Relaxed structures from a DFT study of an O vacancy near the interface of amorphous Al2O3 on amorphous In3GaZn2O8

They can include metastable forms and reference structures, such as a clean host or a free molecule. Learned potentials proposed many of the starting structures, and made any amorphous part.

A periodic cell (Al52Ga10In30O157Zn20), relaxed in r2SCAN:
269
Lattice="11 0 0 0 11 0 0 0 26.1985" pbc="T T T"
Al 0.602 0.83 0.076
O 7.64 9.542 0.179
O 0.362 9.987 0.24
In 8.114 3.569 0.516
In 2.596 3.831 0.568
O 5.666 7.266 0.56
Zn 3.73 0.355 0.777
Zn 7.237 0.283 0.99
Ga 5.795 5.379 1.015
In 3.632 7.527 1.035
In 9.447 9.069 1.048
O 5.984 3.197 1.085
O 9.53 4.928 1.135
O 1.516 7.752 1.119
O 3.937 5.296 1.341
In 0.225 6.155 1.441
Zn 10.777 3.16 1.64
O 9.157 2.214 1.731
O 3.343 9.694 1.692
O 3.323 2.108 1.819
Zn 1.438 9.557 2.018
O 0.785 0.928 2.08
O 1.204 4.231 2.272
O 5.854 0.178 2.379
O 9.53 7.481 2.378
O 8.794 10.568 2.427
O 6.674 5.65 2.658
Zn 8.591 5.725 2.748
In 5.334 2.174 2.778
O 3.995 7.296 3.139
Ga 10.331 0.255 3.185
Ga 2.273 1.614 3.289
Zn 4.108 5.238 3.373
O 0.233 9.602 3.546
Zn 8.882 2.734 3.622
O 0.627 6.645 3.639
In 4.315 9.517 3.566
O 7.167 1.991 3.929
O 9.525 4.499 4.031
Ga 10.203 7.805 4.145
O 6.203 8.932 4.094
O 3.429 0.422 4.175
O 4.748 3.606 4.153
In 7.258 10.73 4.175
Zn 2.388 7.204 4.32
In 0.713 4.551 4.351
O 10.095 1.443 4.515
In 6.445 6.903 4.531
O 1.733 2.626 4.732
O 2.7 5.363 4.828
O 8.578 7.147 4.974
O 2.968 8.825 5.204
Zn 1.18 9.614 5.318
In 6.31 2.91 5.623
O 8.755 10.171 5.616
O 6.881 5.029 5.657
O 6.243 0.496 5.933
O 10.856 8.215 5.888
Zn 4.224 0.54 5.987
In 8.988 5.001 6.087
In 3.179 3.981 6.211
O 0.149 4.93 6.332
O 5.197 7.002 6.254
Zn 1.209 1.651 6.394
In 9.212 1.025 6.453
O 4.495 2.408 6.563
O 8.141 2.95 6.715
O 1.138 10.739 6.841
In 8.859 8.447 6.883
Zn 0.401 6.666 7.064
In 3.917 8.324 7.127
O 10.63 2.122 7.35
Zn 5.903 5.548 7.3
O 9.364 6.478 7.648
O 4.272 10.383 7.624
O 2.136 2.864 7.676
O 1.814 7.827 7.845
O 7.146 8.815 8.046
In 6.426 10.827 7.973
O 4.21 4.74 8.054
Ga 0.922 9.519 8.179
O 8.378 0.616 8.397
In 4.001 2.559 8.671
In 7.813 2.804 8.841
O 10.176 9.175 8.787
O 5.949 1.75 8.905
O 6.866 4.853 8.9
In 0.367 3.034 8.992
Zn 8.652 5.664 9.257
O 4.369 8.095 9.264
O 9.499 3.927 9.734
Zn 2.34 7.563 9.79
O 1.797 9.713 9.811
In 3.921 10.179 9.861
O 3.202 1.16 10.029
In 4.889 5.22 10.022
In 6.561 8.232 9.979
In 9.195 0.108 10.262
Ga 10.188 8.091 10.339
O 6.027 10.281 10.318
O 10.789 1.422 10.367
O 1.774 3.666 10.363
O 8.532 7.232 10.46
Zn 1.407 0.455 10.63
O 0.584 6.946 10.586
O 4.617 3.284 10.722
Zn 5.982 1.744 10.935
O 7.962 1.803 10.905
O 3.228 6.291 11.028
O 6.034 6.495 11.195
Ga 2.985 2.681 11.521
O 9.958 9.5 11.606
In 1.434 5.276 11.651
In 9.348 3.089 11.83
O 3.662 9.478 12.005
Zn 7.873 6.364 12.153
O 2.055 1.235 12.317
In 4.464 7.451 12.312
O 10.795 4.399 12.645
Zn 5.505 10.358 12.58
O 5.217 1.237 12.652
O 7.955 4.515 12.678
O 6.216 8.581 12.671
O 2.749 4.033 12.813
O 9.967 1.482 13.258
Ga 9.943 8.825 13.342
Ga 0.779 1.352 13.568
O 8.665 7.489 13.58
In 2.39 9.372 13.63
O 0.604 8.144 13.877
O 3.353 7.504 14.046
Ga 5.8 1.936 14.215
O 5.538 3.81 14.228
Al 7.32 4.132 14.256
Zn 3.713 4.42 14.326
Al 0.056 4.201 14.355
O 7.598 2.378 14.525
In 7.105 8.574 14.541
O 1.187 10.828 14.537
O 6.323 10.525 14.625
O 0.897 2.725 14.766
O 9.381 9.87 14.817
O 1.216 5.403 14.882
In 9.088 1.043 15.159
O 9.575 4.378 15.341
Al 0.755 7.047 15.261
O 7.246 5.542 15.415
O 3.012 9.373 15.791
O 3.943 5.729 15.866
Al 3.634 7.624 15.87
O 5.569 7.626 15.881
O 5.18 1.533 15.976
Al 8.913 5.896 16.045
O 10.143 7.207 16.02
Al 1.701 10.473 16.218
Al 6.115 0.047 16.271
O 2.935 3.427 16.27
Al 9.661 8.942 16.344
Al 5.671 5.785 16.358
Al 1.177 2.499 16.519
Al 2.219 5.106 16.532
O 1.925 7.022 16.587
O 7.972 8.451 16.596
O 10.332 1.913 16.712
O 7.804 0.331 16.784
O 2.075 1.037 16.889
Al 4.456 2.834 16.974
O 0.208 9.699 16.962
O 0.576 4.126 17.147
O 5.632 4.148 17.232
Al 9.733 3.541 17.265
Al 6.42 8.226 17.434
O 5.431 9.843 17.361
O 7.969 2.873 17.733
O 8.837 5.145 17.668
O 6.529 6.377 17.929
O 3.912 7.742 17.883
Al 7.175 4.418 18.092
Al 7.874 1.238 18.283
O 2.481 5.172 18.337
Al 3.994 9.419 18.278
O 2.468 10.24 18.404
O 4.168 2.03 18.525
Al 2.516 6.897 18.62
Al 2.597 1.105 18.727
Al 0.725 9.559 18.698
O 1.342 2.374 18.884
Al 1.054 4.26 19.023
O 6.413 0.645 19.112
O 10.107 3.411 19.158
O 1.207 7.943 19.153
O 6.772 8.535 19.18
O 10.003 9.002 19.23
O 9.143 0.885 19.456
O 0.018 5.678 19.455
Al 10.754 1.803 19.604
Al 7.161 6.802 19.614
Al 9.368 4.97 19.845
Al 10.548 7.361 19.832
O 0.394 10.989 19.774
O 7.334 4.725 19.858
O 8.85 6.728 19.947
Al 5.024 1.52 20.056
O 4.581 9.359 20.054
Al 6.38 10.098 20.067
Al 9.489 10.325 20.241
O 3.293 6.708 20.32
O 3.323 0.776 20.466
O 1.786 4.229 20.857
O 5.925 6.534 20.89
Al 4.605 7.697 20.88
O 5.906 2.793 21.023
O 7.887 9.893 21.018
O 0.354 1.868 21.323
Al 6.095 4.66 21.313
O 5.616 0.266 21.381
Al 0.827 0.126 21.543
Al 2.867 5.47 21.49
O 1.955 9.663 21.535
O 9.754 4.64 21.577
O 10.871 7.444 21.599
Al 3.76 10.321 21.583
O 10.058 10.536 22.015
Al 1.319 3.067 22.104
O 4.309 4.591 22.116
Al 6.576 1.677 22.346
Al 1.339 8.156 22.32
Al 0.014 5.739 22.418
O 4.147 8.538 22.355
O 1.847 6.43 22.591
Al 8.31 10.083 22.688
O 8.237 2.34 22.769
O 7.141 4.884 22.813
Al 8.794 4.165 22.983
O 2.702 2.436 23.059
O 1.072 0.33 23.299
O 0.625 4.136 23.294
O 3.922 10.962 23.339
O 7.096 0.13 23.454
Al 4.135 3.404 23.466
O 5.585 2.381 23.66
O 9.801 5.929 23.728
O 9.164 9.116 23.843
Al 10.691 10.263 23.844
O 0.74 8.784 23.894
Al 2.564 0.88 23.971
O 4.991 6.458 24.011
Al 4.228 7.987 24.056
Al 6.556 5.837 24.217
Al 5.459 10.841 24.275
Al 8.76 1.775 24.419
Al 9.325 7.433 24.457
O 9.381 3.505 24.649
O 5.474 9.136 24.686
O 7.595 7.19 24.754
O 10.025 0.613 24.871
Al 0.103 4.059 24.982
O 4.045 3.435 25.244
O 2.903 8.107 25.214
O 7.478 1.835 25.641
Al 5.654 2.518 25.571
O 6.678 4.761 25.607
Al 1.12 8.357 25.616
O 2.273 0.685 25.663
Al 6.616 8.309 25.743
O 5.18 0.762 25.752
O 1.114 5.187 25.886
O 10.367 7.642 25.865
O 0.577 2.638 26.031

A periodic cell (Al52Ga10In30O157Zn20), relaxed in r2SCAN:
269
Lattice="11 0 0 0 11 0 0 0 26.1985" pbc="T T T"
O 0.389 10.137 0.183
In 8.314 3.495 0.29
O 7.511 9.452 0.268
In 2.542 3.726 0.622
O 5.529 7.099 0.618
Zn 6.902 0.217 0.847
Zn 3.569 0.354 0.774
O 9.25 5.182 0.986
Ga 5.724 5.212 1.061
In 3.453 7.438 1.089
In 9.377 9.138 1.128
O 5.97 3.163 1.155
O 1.308 7.76 1.157
O 3.843 5.189 1.424
In 0.108 6.033 1.44
Zn 0.037 2.428 1.557
O 9.164 2.25 1.693
O 3.272 9.679 1.721
O 3.289 2.043 1.921
Zn 1.333 9.755 1.942
O 1.024 3.968 2.271
O 9.42 7.492 2.429
O 5.828 0.105 2.462
O 0.849 0.815 2.554
O 8.835 10.552 2.584
Zn 8.453 5.707 2.679
In 5.322 2.123 2.808
O 6.524 5.613 2.761
O 3.919 7.264 3.152
Zn 4.102 5.185 3.416
Ga 10.324 0.121 3.505
Ga 2.324 1.554 3.47
Zn 8.85 2.743 3.508
O 0.563 6.515 3.619
O 0.229 9.458 3.623
In 4.279 9.46 3.557
O 7.153 1.97 3.95
O 9.427 4.514 4.011
Ga 10.18 7.735 4.13
O 4.699 3.53 4.22
O 6.148 8.914 4.202
In 7.253 10.699 4.171
O 3.52 0.368 4.277
In 0.633 4.428 4.314
Zn 2.306 7.127 4.292
O 10.029 1.526 4.605
In 6.417 6.88 4.572
O 2.643 5.294 4.827
O 1.765 2.582 4.892
O 8.533 7.138 5.041
O 2.95 8.718 5.221
Zn 1.182 9.497 5.357
In 6.312 2.88 5.639
O 8.834 10.169 5.587
O 6.844 4.995 5.692
O 10.849 8.107 5.901
Zn 4.288 0.503 6.046
O 6.321 0.487 5.987
In 8.953 5.008 6.059
In 3.149 3.891 6.183
O 0.099 4.845 6.307
O 5.162 6.941 6.28
In 9.163 1.054 6.472
Zn 1.186 1.586 6.522
O 4.511 2.374 6.621
O 8.138 2.957 6.752
In 8.874 8.418 6.861
O 1.21 10.654 6.853
Zn 0.39 6.572 7.062
In 3.885 8.264 7.129
Zn 5.861 5.487 7.327
O 10.63 1.939 7.545
O 4.285 10.309 7.62
O 2.12 2.852 7.729
O 9.371 6.439 7.665
O 1.788 7.761 7.872
O 7.165 8.748 8.015
In 6.42 10.764 8.002
O 4.174 4.725 8.085
Ga 0.94 9.475 8.208
O 8.35 0.553 8.375
In 3.99 2.561 8.707
O 10.181 9.169 8.792
O 5.943 1.72 8.911
In 7.781 2.774 8.852
O 6.836 4.825 8.922
In 0.388 3.03 9.093
Zn 8.644 5.603 9.254
O 4.361 8.046 9.257
O 9.453 3.853 9.697
Zn 2.298 7.5 9.814
O 1.804 9.669 9.84
In 6.565 8.186 9.946
In 3.937 10.127 9.869
O 3.24 1.102 10.017
In 9.283 0.067 10.146
In 4.843 5.201 10.059
O 6.056 10.232 10.203
Ga 10.171 8.051 10.336
O 10.84 1.37 10.411
O 1.851 3.731 10.387
O 8.515 7.205 10.414
O 0.546 6.905 10.616
Zn 1.475 0.442 10.676
O 4.644 3.25 10.727
Zn 5.968 1.631 10.917
O 7.962 1.659 10.867
O 3.216 6.303 11.064
O 6.025 6.499 11.167
O 9.867 9.519 11.512
Ga 3.01 2.728 11.561
In 9.263 2.931 11.829
In 1.445 5.299 11.836
O 3.723 9.545 12.009
Zn 7.893 6.364 12.133
O 2.101 1.278 12.337
In 4.486 7.491 12.292
O 10.86 4 12.418
O 7.963 4.507 12.579
O 5.302 1.245 12.686
O 6.25 8.594 12.652
Zn 5.516 10.363 12.768
O 2.894 4.054 12.853
O 10.017 1.403 13.306
Ga 9.925 8.966 13.288
O 8.704 7.564 13.485
Ga 0.835 1.444 13.615
O 0.629 8.387 13.726
In 2.457 9.49 13.651
O 0.923 5.661 14.017
O 3.402 7.549 14.006
Al 10.962 4.223 14.143
Ga 5.883 2.063 14.2
O 5.681 3.909 14.239
Al 7.538 4.211 14.267
Zn 3.845 4.496 14.353
O 7.693 2.411 14.478
In 7.133 8.517 14.554
O 1.302 10.955 14.599
O 6.339 10.458 14.666
O 0.915 2.881 14.759
O 9.409 9.924 14.812
Al 0.755 7.093 14.936
O 9.44 4.505 14.998
In 9.147 1.084 15.211
O 7.276 5.705 15.337
O 3.054 9.395 15.739
O 10.21 7.255 15.845
Al 3.632 7.642 15.846
O 5.236 1.581 15.93
O 4.04 5.768 15.893
Al 8.97 5.971 15.929
O 5.612 7.686 15.923
O 1.916 6.895 16.22
Al 6.143 0.075 16.279
O 2.987 3.53 16.301
Al 9.763 8.958 16.296
Al 1.799 10.525 16.288
Al 5.764 5.848 16.369
Al 1.215 2.646 16.519
O 8.074 8.464 16.603
O 10.374 2.067 16.722
Al 2.367 5.203 16.696
O 7.83 0.396 16.79
O 2.031 1.14 16.913
Al 4.524 2.876 16.958
O 0.265 9.725 16.968
O 0.63 4.323 17.07
O 5.727 4.186 17.221
Al 9.78 3.599 17.424
O 5.492 9.867 17.397
O 8.882 5.175 17.511
Al 6.524 8.276 17.453
O 8.037 2.902 17.824
O 3.858 7.762 17.858
O 6.611 6.418 17.954
Al 7.262 4.475 18.104
Al 7.934 1.251 18.327
Al 4.075 9.415 18.333
O 2.576 10.259 18.253
O 4.173 2.05 18.459
O 2.544 5.329 18.452
Al 2.505 1.137 18.745
Al 0.814 9.64 18.715
O 1.407 2.594 18.838
Al 2.718 6.986 18.957
O 6.458 0.669 19.134
Al 1.115 4.392 19.101
O 10.154 3.502 19.228
O 1.318 8.006 19.173
O 6.825 8.583 19.202
O 10.145 9.111 19.329
O 9.284 0.879 19.421
O 0.028 5.75 19.504
O 0.777 0.238 19.596
Al 10.86 1.864 19.571
Al 7.22 6.854 19.663
O 7.482 4.76 19.869
Al 10.66 7.449 19.93
Al 5.032 1.588 19.961
Al 9.419 5.05 20.023
O 8.917 6.827 20.039
O 4.573 9.394 20.148
Al 6.372 10.109 20.129
Al 9.41 10.338 20.321
O 3.351 0.893 20.417
O 3.478 6.836 20.542
O 1.86 4.351 20.891
O 5.975 6.461 20.884
O 5.892 2.858 20.952
O 7.873 10.085 21.083
O 0.405 1.953 21.302
Al 6.123 4.679 21.298
Al 4.88 7.824 21.317
O 5.569 0.366 21.37
Al 3.766 10.486 21.515
Al 0.899 0.232 21.552
Al 2.963 5.546 21.62
O 0.137 7.457 21.643
O 2.037 9.853 21.56
O 9.76 4.681 21.733
O 10.347 10.442 21.787
Al 1.392 3.131 22.083
O 4.382 4.62 22.171
Al 6.424 1.696 22.276
Al 1.675 8.208 22.399
Al 0.147 5.799 22.576
O 3.686 8.378 22.576
Al 7.314 9.297 22.602
O 8.12 2.143 22.706
O 7.153 4.8 22.818
O 1.947 6.388 22.785
Al 8.711 3.885 22.92
O 2.809 2.467 22.953
O 0.713 4.117 23.316
O 3.965 10.954 23.317
O 1.041 0.53 23.43
O 8.864 8.791 23.437
Al 10.291 9.875 23.433
Al 4.154 3.462 23.507
O 6.97 10.96 23.599
O 5.574 2.404 23.678
Al 2.669 0.962 23.895
O 0.703 8.852 23.86
O 10.117 6.006 23.976
O 4.975 6.4 24.067
Al 8.305 1.129 24.207
Al 6.525 5.713 24.238
Al 4.099 7.865 24.212
Al 5.355 10.739 24.4
O 9.78 0.227 24.538
Al 9.223 7.361 24.493
O 9.296 3.557 24.56
Al 0 4.05 24.913
O 7.532 7.032 24.902
O 5.313 9.046 24.882
Al 0.495 0.672 25.288
O 3.992 3.398 25.283
O 2.758 8.03 25.325
O 2.326 0.768 25.57
O 7.443 1.729 25.634
Al 5.669 2.588 25.595
O 6.545 4.533 25.558
Al 0.973 8.462 25.635
O 5.157 0.755 25.841
O 0.341 2.413 25.783
O 10.195 7.897 25.848
Al 6.513 8.161 25.858
O 1.046 5.005 25.99

A periodic cell (Al52Ga10In30O157Zn20, charge +2), relaxed in r2SCAN:
269
Lattice="11 0 0 0 11 0 0 0 26.1985" pbc="T T T"
O 7.611 9.523 0.215
O 0.366 10.155 0.22
In 8.204 3.566 0.483
In 2.56 3.864 0.583
O 5.636 7.21 0.568
Zn 3.568 0.473 0.776
Zn 6.981 0.267 0.854
O 9.334 5.195 0.943
Ga 5.77 5.326 1.049
In 3.581 7.547 1.025
O 1.466 7.819 1.114
In 9.433 9.166 1.139
O 6.005 3.229 1.153
O 3.903 5.299 1.382
In 0.171 6.148 1.424
Zn 0.018 2.692 1.669
O 3.328 9.774 1.686
O 9.186 2.29 1.759
O 3.317 2.153 1.886
Zn 1.406 9.737 1.977
O 1.101 4.162 2.255
O 5.89 0.17 2.448
O 9.501 7.527 2.43
O 0.874 0.939 2.484
O 8.876 10.595 2.57
O 6.615 5.685 2.717
Zn 8.544 5.758 2.68
In 5.346 2.177 2.825
O 3.992 7.35 3.109
Ga 10.379 0.208 3.444
Ga 2.361 1.631 3.435
Zn 4.132 5.26 3.393
In 4.352 9.543 3.529
Zn 8.891 2.785 3.606
O 0.638 6.629 3.613
O 0.285 9.544 3.606
O 7.178 2.023 3.963
O 9.505 4.568 4.003
O 3.603 0.477 4.23
O 4.744 3.618 4.209
Ga 10.228 7.8 4.157
O 6.213 8.966 4.169
In 7.309 10.749 4.189
In 0.709 4.553 4.326
Zn 2.394 7.221 4.276
O 10.062 1.532 4.626
In 6.478 6.936 4.564
O 1.796 2.668 4.845
O 2.709 5.386 4.834
O 8.591 7.182 5.04
O 3.027 8.817 5.199
Zn 1.237 9.555 5.357
O 8.851 10.185 5.622
In 6.359 2.93 5.663
O 6.904 5.043 5.678
O 10.896 8.181 5.908
Zn 4.346 0.539 6.036
O 6.384 0.528 6.012
In 9.006 5.054 6.069
In 3.212 3.946 6.166
O 0.15 4.913 6.315
O 5.231 7.007 6.277
In 9.178 1.058 6.505
Zn 1.224 1.643 6.463
O 4.553 2.411 6.604
O 8.184 2.995 6.774
O 1.257 10.717 6.846
In 8.906 8.46 6.904
Zn 0.444 6.64 7.066
In 3.95 8.328 7.127
Zn 5.919 5.541 7.316
O 10.667 1.991 7.485
O 4.333 10.37 7.631
O 2.167 2.892 7.694
O 9.417 6.484 7.671
O 1.852 7.826 7.848
In 6.467 10.812 8.043
O 4.235 4.753 8.065
O 7.207 8.797 8.089
Ga 0.972 9.528 8.192
O 8.405 0.597 8.446
In 4.025 2.581 8.694
O 10.225 9.191 8.788
O 5.982 1.771 8.931
In 7.835 2.814 8.885
O 6.893 4.859 8.915
In 0.411 3.042 9.03
Zn 8.684 5.656 9.255
O 4.398 8.104 9.275
O 9.528 3.92 9.739
Zn 2.371 7.558 9.788
O 1.831 9.718 9.827
In 3.959 10.177 9.881
O 3.248 1.152 10.035
In 4.914 5.211 10.033
In 6.602 8.245 10.031
In 9.275 0.13 10.271
Ga 10.214 8.084 10.322
O 6.069 10.299 10.257
O 10.85 1.436 10.428
O 1.827 3.679 10.377
O 8.56 7.23 10.45
O 0.61 6.948 10.581
Zn 1.47 0.465 10.666
O 4.648 3.285 10.738
O 8.006 1.772 10.916
Zn 6.014 1.708 10.952
O 3.256 6.294 11.021
O 6.064 6.49 11.182
Ga 3.027 2.693 11.555
O 9.944 9.51 11.566
In 1.472 5.283 11.677
In 9.396 3.051 11.844
O 3.691 9.501 12.016
Zn 7.922 6.312 12.129
O 2.097 1.258 12.348
In 4.498 7.467 12.288
O 10.847 4.364 12.619
O 7.989 4.476 12.633
O 6.247 8.616 12.589
O 5.25 1.269 12.676
Zn 5.474 10.381 12.728
O 2.795 4.05 12.831
O 9.998 1.443 13.254
Ga 9.944 8.839 13.315
O 8.674 7.496 13.514
Ga 0.814 1.346 13.605
In 2.394 9.343 13.622
O 0.6 8.122 13.82
O 3.369 7.454 13.996
Ga 5.822 2.042 14.219
O 5.647 3.893 14.226
Al 7.511 4.15 14.296
Al 0.031 4.188 14.349
Zn 3.825 4.507 14.268
O 7.636 2.362 14.527
In 7.103 8.506 14.509
O 1.2 10.795 14.53
O 6.307 10.442 14.618
O 0.836 2.708 14.815
O 9.383 9.86 14.787
O 1.196 5.387 14.864
In 9.113 1.029 15.169
O 9.451 4.413 15.156
Al 0.751 7.037 15.225
O 7.25 5.588 15.412
O 3.048 9.352 15.715
O 3.946 5.703 15.847
Al 3.649 7.601 15.834
O 5.574 7.603 15.848
O 5.179 1.533 15.944
Al 8.911 5.888 16.047
O 10.147 7.183 15.985
Al 6.115 0.039 16.237
Al 1.73 10.427 16.226
O 2.884 3.404 16.316
Al 5.676 5.748 16.347
Al 9.668 8.918 16.301
Al 2.211 5.098 16.495
O 1.939 7.03 16.532
Al 1.147 2.508 16.585
O 7.99 8.409 16.565
O 7.8 0.306 16.77
O 10.284 1.902 16.769
O 1.983 1.002 16.906
O 0.204 9.646 16.931
Al 4.403 2.783 16.994
O 0.476 4.153 17.135
O 5.602 4.109 17.244
O 5.468 9.822 17.339
Al 9.695 3.487 17.387
Al 6.441 8.205 17.403
O 8.806 5.088 17.639
O 7.939 2.817 17.796
O 3.941 7.704 17.845
O 6.518 6.36 17.923
Al 7.144 4.367 18.107
Al 4.037 9.38 18.232
Al 7.897 1.167 18.298
O 2.451 5.191 18.3
O 2.505 10.138 18.27
O 4.088 1.908 18.507
Al 2.525 6.906 18.589
Al 0.732 9.545 18.664
Al 2.437 1.002 18.753
O 1.328 2.456 18.819
Al 1.056 4.286 19.007
O 6.423 0.619 19.142
O 1.193 7.915 19.132
O 10.036 3.372 19.232
O 6.819 8.539 19.156
O 10.05 9.031 19.294
O 9.188 0.761 19.467
O 10.981 5.649 19.467
O 0.707 0.119 19.578
Al 10.772 1.772 19.575
Al 7.155 6.789 19.591
Al 10.556 7.344 19.84
O 7.318 4.702 19.871
Al 9.345 4.962 19.887
O 8.842 6.727 19.927
Al 4.946 1.484 20.024
O 4.588 9.332 20.018
Al 6.343 10.066 20.041
O 3.286 6.715 20.301
Al 9.354 10.218 20.333
O 3.246 0.723 20.509
O 1.778 4.253 20.836
O 5.921 6.527 20.869
Al 4.605 7.684 20.862
O 5.791 2.773 21.005
O 7.784 9.829 21.145
O 0.38 1.848 21.288
Al 6.028 4.652 21.283
Al 0.958 0.116 21.425
O 5.555 0.233 21.378
Al 2.851 5.489 21.477
O 10.86 7.371 21.615
O 2.015 9.602 21.55
Al 3.789 10.279 21.594
O 9.684 4.685 21.65
O 10.301 10.396 21.796
Al 1.325 3.067 22.061
O 4.29 4.629 22.12
Al 6.413 1.64 22.326
Al 1.309 8.132 22.322
O 4.269 8.551 22.354
Al 0.028 5.713 22.475
O 1.888 6.449 22.616
O 8.116 2.201 22.654
Al 8.637 3.946 22.83
O 7.087 4.833 22.785
Al 7.819 9.82 22.865
O 2.731 2.45 22.988
O 1.062 0.328 23.29
O 0.65 4.116 23.267
O 3.917 10.934 23.369
Al 4.102 3.457 23.481
Al 10.582 10.184 23.544
O 6.927 0.121 23.56
O 5.54 2.416 23.683
O 9.076 9.029 23.695
Al 2.579 0.917 23.879
O 0.661 8.778 23.877
O 10.094 5.937 23.983
O 4.994 6.456 24.037
Al 4.224 7.979 24.055
Al 6.54 5.779 24.218
Al 8.641 1.72 24.333
Al 5.349 10.838 24.408
O 9.263 3.47 24.483
Al 9.36 7.414 24.524
O 9.909 0.517 24.617
O 5.5 9.111 24.72
O 7.611 7.125 24.765
Al 10.945 4.223 24.899
O 2.883 8.179 25.2
O 4.001 3.47 25.266
Al 0.462 0.83 25.648
O 2.251 0.835 25.57
O 7.463 1.837 25.648
Al 5.662 2.643 25.591
O 6.588 4.64 25.567
Al 1.079 8.469 25.624
Al 6.622 8.238 25.785
O 5.165 0.817 25.857
O 0.334 2.598 25.882
O 1.08 5.149 25.921
O 10.317 7.817 25.931
